Relaxed structures from a DFT study of F on O's site next to a vacancy of Hf in HfSiO4 (I41/amd)

They can include metastable forms, forms that only their symmetry keeps from distorting, and reference structures, such as a clean host or a free molecule. Many lattices were held, and may come from another functional. Learned potentials proposed many of the starting structures, and made any amorphous part.

A supercell with the defect (1 F, 15 Hf, 63 O and 16 Si atoms, charge -3), relaxed in r2SCAN:
95
Lattice="-6.5812 -6.5812 -5.9708 -6.5812 6.5812 5.9708 -6.5812 6.5812 -5.9708" pbc="T T T"
O -13.193 0.422 -10.792
Si -13.212 1.645 -9.717
O -14.403 1.645 -8.604
O -11.971 1.646 -8.65
Hf -9.859 1.646 -8.292
O -9.867 -2.846 -7.791
O -9.838 -0.405 -7.779
O -16.449 3.736 -7.802
O -9.839 3.696 -7.78
O -13.153 3.723 -7.118
Si -9.867 -1.631 -6.717
Hf -13.171 1.645 -6.736
Si -16.458 4.933 -6.717
Si -9.867 4.923 -6.717
O -11.048 1.645 -6.326
F -8.656 1.651 -6.18
O -11.092 -1.635 -5.656
O -11.092 4.927 -5.656
O -8.677 -1.65 -5.624
O -17.65 4.946 -5.624
O -15.237 4.927 -5.647
O -8.677 4.941 -5.624
Hf -6.583 -1.537 -5.285
Hf -6.583 4.828 -5.285
Si -9.928 1.647 -5.182
Hf -13.161 4.95 -5.219
O -6.612 -3.713 -4.822
O -13.114 0.426 -4.807
O -13.113 2.864 -4.807
O -13.207 7.013 -4.831
O -6.599 0.31 -4.571
O -6.599 2.981 -4.57
O -16.526 7.002 -4.177
O -9.831 6.99 -4.182
O -9.867 0.422 -4.148
O -9.869 2.87 -4.147
Hf -9.861 -1.679 -3.728
Si -13.15 1.645 -3.736
Si -6.582 1.645 -3.727
Hf -16.459 4.927 -3.734
Hf -9.861 4.971 -3.728
Si -13.201 8.227 -3.701
O -7.821 -1.695 -3.275
O -5.332 -1.701 -3.271
O -14.376 4.923 -3.335
O -11.95 4.945 -3.332
O -7.821 4.986 -3.276
O -5.332 4.991 -3.271
O -11.848 8.227 -2.887
O -14.526 8.227 -2.816
O -14.388 1.645 -2.691
O -11.921 1.645 -2.684
O -7.806 1.645 -2.606
O -5.366 1.645 -2.607
Si -6.579 -1.656 -2.247
Hf -9.863 1.646 -2.22
Hf -3.305 1.646 -2.239
Si -13.164 4.928 -2.228
Si -6.579 4.947 -2.247
Hf -10.01 8.227 -2.172
O -9.882 -0.425 -1.813
O -3.285 -0.443 -1.82
O -9.882 3.716 -1.812
O -9.868 6.136 -1.831
O -6.583 -0.438 -1.167
O -13.155 3.636 -1.241
O -6.584 3.729 -1.166
O -13.184 6.058 -1.117
O -6.572 6.149 -1.148
O -13.184 10.396 -1.116
Hf -13.182 1.645 -0.736
Hf -6.589 1.645 -0.735
Si -9.877 4.939 -0.746
O -11.097 1.645 -0.353
O -2.103 1.646 -0.358
O -10.99 8.227 -0.366
O -8.68 1.645 -0.318
O -4.514 1.645 -0.313
O -8.559 8.226 -0.237
O -11.069 4.926 0.346
O -8.656 4.946 0.324
Si -9.906 1.646 0.736
Si -9.859 8.227 0.739
Si -3.292 1.646 0.755
Hf -6.579 4.922 0.752
O -6.626 2.859 1.139
O -9.945 2.87 1.794
O -3.25 2.882 1.788
O -9.875 7.015 1.844
O -9.874 9.438 1.844
Hf -9.877 4.946 2.237
O -7.795 4.949 2.636
O -5.369 4.926 2.64
Si -6.583 4.944 3.744
O -6.574 6.236 4.73

A supercell with the defect (1 F, 15 Hf, 63 O and 16 Si atoms, charge -3), relaxed in HSE06:
95
Lattice="-6.5812 -6.5812 -5.9708 -6.5812 6.5812 5.9708 -6.5812 6.5812 -5.9708" pbc="T T T"
O -13.192 0.425 -10.794
Si -13.211 1.645 -9.717
O -14.399 1.645 -8.603
O -11.971 1.645 -8.649
Hf -9.858 1.645 -8.301
O -9.865 -2.843 -7.793
O -9.838 -0.407 -7.784
O -16.452 3.738 -7.804
O -9.839 3.697 -7.784
O -13.154 3.726 -7.117
Si -9.867 -1.629 -6.718
Hf -13.171 1.646 -6.738
Si -16.459 4.932 -6.717
Si -9.867 4.92 -6.718
O -11.045 1.646 -6.327
F -8.66 1.646 -6.165
O -11.089 -1.634 -5.655
O -11.09 4.925 -5.655
O -8.68 -1.646 -5.622
O -17.648 4.944 -5.622
O -15.24 4.925 -5.646
O -8.68 4.936 -5.622
Hf -6.583 -1.53 -5.286
Hf -6.583 4.821 -5.286
Si -9.933 1.646 -5.177
Hf -13.161 4.949 -5.22
O -6.611 -3.716 -4.823
O -13.113 0.429 -4.809
O -13.114 2.862 -4.808
O -13.204 7.015 -4.836
O -6.596 0.311 -4.567
O -6.597 2.981 -4.566
O -16.525 7.005 -4.177
O -9.834 6.991 -4.184
O -9.873 0.424 -4.142
O -9.874 2.867 -4.142
Hf -9.861 -1.68 -3.728
Si -13.15 1.645 -3.736
Si -6.582 1.645 -3.722
Hf -16.46 4.926 -3.734
Hf -9.861 4.972 -3.727
Si -13.201 8.227 -3.706
O -7.821 -1.693 -3.275
O -5.333 -1.698 -3.27
O -14.374 4.923 -3.338
O -11.952 4.945 -3.334
O -7.821 4.985 -3.275
O -5.333 4.99 -3.27
O -11.85 8.226 -2.888
O -14.529 8.227 -2.825
O -14.386 1.645 -2.691
O -11.923 1.645 -2.683
O -7.805 1.645 -2.603
O -5.368 1.645 -2.603
Si -6.579 -1.655 -2.247
Hf -9.865 1.646 -2.218
Hf -3.304 1.645 -2.239
Si -13.165 4.919 -2.23
Si -6.579 4.947 -2.247
Hf -10.017 8.227 -2.173
O -9.883 -0.428 -1.813
O -3.285 -0.447 -1.821
O -9.883 3.719 -1.812
O -9.87 6.134 -1.833
O -6.584 -0.441 -1.164
O -13.157 3.631 -1.243
O -6.584 3.732 -1.164
O -13.183 6.043 -1.115
O -6.572 6.147 -1.146
O -13.182 10.41 -1.116
Hf -13.182 1.646 -0.734
Hf -6.588 1.646 -0.736
Si -9.877 4.94 -0.746
O -11.094 1.646 -0.355
O -2.106 1.646 -0.36
O -10.975 8.227 -0.368
O -8.682 1.646 -0.32
O -4.511 1.646 -0.317
O -8.553 8.228 -0.235
O -11.067 4.928 0.349
O -8.659 4.947 0.325
Si -9.905 1.646 0.735
Si -9.85 8.227 0.741
Si -3.293 1.646 0.754
Hf -6.579 4.923 0.75
O -6.623 2.857 1.135
O -9.944 2.868 1.794
O -3.252 2.882 1.787
O -9.873 7.018 1.847
O -9.874 9.436 1.847
Hf -9.879 4.947 2.237
O -5.371 4.929 2.636
O -7.793 4.95 2.633
Si -6.583 4.954 3.741
O -6.575 6.242 4.728

A supercell with the defect (1 F, 15 Hf, 63 O and 16 Si atoms, charge -3), relaxed in PBEsol:
95
Lattice="-6.5812 -6.5812 -5.9708 -6.5812 6.5812 5.9708 -6.5812 6.5812 -5.9708" pbc="T T T"
O -13.193 0.421 -10.802
Si -13.214 1.645 -9.717
O -14.406 1.645 -8.594
O -11.969 1.645 -8.641
Hf -9.864 1.646 -8.294
O -9.868 -2.849 -7.801
O -9.839 -0.403 -7.79
O -16.447 3.733 -7.811
O -9.839 3.694 -7.79
O -13.153 3.722 -7.109
Si -9.867 -1.632 -6.718
Hf -13.171 1.646 -6.734
Si -16.458 4.933 -6.717
Si -9.868 4.923 -6.717
O -11.049 1.646 -6.338
F -8.645 1.645 -6.188
O -8.675 -1.651 -5.615
O -11.094 -1.635 -5.645
O -17.652 4.949 -5.615
O -15.235 4.925 -5.637
O -11.095 4.925 -5.645
O -8.675 4.942 -5.615
Hf -6.583 -1.546 -5.281
Hf -6.583 4.837 -5.281
Si -9.925 1.645 -5.184
Hf -13.161 4.951 -5.218
O -6.612 -3.711 -4.831
O -13.116 0.425 -4.816
O -13.116 2.867 -4.816
O -13.207 7.012 -4.841
O -6.597 0.302 -4.571
O -6.597 2.989 -4.57
O -16.528 6.999 -4.169
O -9.825 6.988 -4.172
O -9.867 0.419 -4.14
O -9.867 2.872 -4.139
Hf -9.863 -1.678 -3.728
Si -13.152 1.646 -3.735
Si -6.582 1.645 -3.726
Hf -16.457 4.927 -3.734
Hf -9.863 4.969 -3.728
Si -13.2 8.227 -3.702
O -7.824 -1.699 -3.286
O -5.33 -1.706 -3.281
O -14.378 4.928 -3.341
O -11.948 4.95 -3.337
O -7.824 4.99 -3.286
O -5.329 4.998 -3.282
O -11.839 8.227 -2.887
O -14.53 8.227 -2.811
O -14.391 1.646 -2.68
O -11.921 1.646 -2.674
O -7.808 1.645 -2.599
O -5.365 1.645 -2.597
Si -6.579 -1.656 -2.248
Hf -9.863 1.646 -2.222
Hf -3.307 1.646 -2.24
Si -13.164 4.938 -2.222
Si -6.579 4.947 -2.248
Hf -9.999 8.227 -2.176
O -9.883 -0.423 -1.823
O -3.287 -0.441 -1.83
O -9.883 3.714 -1.823
O -9.865 6.139 -1.84
O -6.584 -0.435 -1.158
O -13.156 3.64 -1.228
O -6.584 3.727 -1.158
O -13.184 6.073 -1.103
O -6.572 6.151 -1.138
O -13.183 10.381 -1.103
Hf -13.182 1.646 -0.739
Hf -6.589 1.646 -0.736
Si -9.877 4.939 -0.746
O -11.1 1.646 -0.363
O -2.1 1.646 -0.367
O -11.006 8.228 -0.38
O -8.677 1.646 -0.328
O -4.516 1.646 -0.321
O -8.563 8.227 -0.25
O -8.654 4.947 0.334
O -11.071 4.923 0.356
Si -9.906 1.646 0.736
Si -9.87 8.227 0.734
Si -3.291 1.646 0.756
Hf -6.58 4.921 0.752
O -6.626 2.861 1.13
O -9.947 2.874 1.802
O -3.244 2.884 1.799
O -9.879 7.014 1.85
O -9.879 9.44 1.85
Hf -9.876 4.946 2.237
O -7.797 4.945 2.63
O -5.367 4.923 2.633
Si -6.583 4.935 3.749
O -6.574 6.233 4.742

A supercell with the defect (1 F, 15 Hf, 63 O and 16 Si atoms, charge -3), relaxed in RPBE:
95
Lattice="-6.5812 -6.5812 -5.9708 -6.5812 6.5812 5.9708 -6.5812 6.5812 -5.9708" pbc="T T T"
O -13.195 0.416 -10.794
Si -13.217 1.645 -9.718
O -14.413 1.645 -8.603
O -11.969 1.645 -8.65
Hf -9.862 1.646 -8.293
O -9.868 -2.854 -7.792
O -9.834 -0.4 -7.779
O -16.446 3.73 -7.799
O -9.835 3.691 -7.779
O -13.154 3.718 -7.119
Si -9.867 -1.632 -6.718
Hf -13.175 1.645 -6.735
Si -16.456 4.935 -6.717
Si -9.868 4.923 -6.718
O -11.038 1.646 -6.333
F -8.605 1.646 -6.17
O -11.098 -1.635 -5.656
O -11.098 4.926 -5.655
O -8.671 -1.654 -5.626
O -15.231 4.926 -5.647
O -8.671 4.943 -5.626
O -17.655 4.952 -5.627
Hf -6.582 -1.538 -5.291
Hf -6.582 4.828 -5.291
Si -9.905 1.646 -5.19
Hf -13.161 4.953 -5.216
O -6.614 -3.707 -4.823
O -13.115 0.422 -4.809
O -13.116 2.869 -4.808
O -13.214 7.01 -4.824
O -6.592 0.31 -4.584
O -6.592 2.981 -4.582
O -9.861 0.416 -4.153
O -9.862 2.875 -4.152
O -16.524 6.996 -4.179
O -9.829 6.986 -4.179
Hf -9.862 -1.678 -3.728
Si -13.152 1.646 -3.736
Si -6.579 1.645 -3.733
Hf -16.456 4.926 -3.734
Hf -9.862 4.969 -3.727
Si -13.205 8.227 -3.69
O -7.826 -1.694 -3.278
O -5.326 -1.707 -3.272
O -14.381 4.929 -3.33
O -11.944 4.955 -3.326
O -7.825 4.985 -3.278
O -5.325 4.998 -3.272
O -11.849 8.227 -2.875
O -14.523 8.227 -2.788
O -14.394 1.645 -2.69
O -11.918 1.646 -2.682
O -7.81 1.645 -2.614
O -5.362 1.645 -2.609
Si -6.579 -1.656 -2.248
Hf -9.861 1.646 -2.226
Hf -3.308 1.646 -2.241
Si -6.578 4.947 -2.249
Si -13.164 4.954 -2.219
Hf -10.011 8.227 -2.165
O -9.882 -0.419 -1.815
O -3.288 -0.436 -1.82
O -9.881 3.71 -1.815
O -9.865 6.142 -1.828
O -6.583 -0.431 -1.167
O -13.156 3.651 -1.232
O -6.583 3.722 -1.167
O -13.184 6.106 -1.118
O -6.573 6.154 -1.148
O -13.183 10.348 -1.118
Hf -13.183 1.645 -0.738
Hf -6.59 1.645 -0.734
Si -9.875 4.937 -0.746
O -11.104 1.646 -0.354
O -2.099 1.645 -0.358
O -11.042 8.228 -0.365
O -8.675 1.645 -0.321
O -4.522 1.646 -0.31
O -8.578 8.227 -0.246
O -11.074 4.921 0.344
O -8.649 4.946 0.324
Si -9.905 1.646 0.735
Si -9.888 8.227 0.73
Si -3.293 1.646 0.758
Hf -6.58 4.919 0.755
O -6.633 2.862 1.147
O -9.942 2.876 1.793
O -3.248 2.887 1.792
O -9.885 7.01 1.838
O -9.885 9.443 1.839
Hf -9.875 4.947 2.237
O -7.8 4.944 2.642
O -5.363 4.918 2.644
Si -6.583 4.919 3.752
O -6.574 6.221 4.738
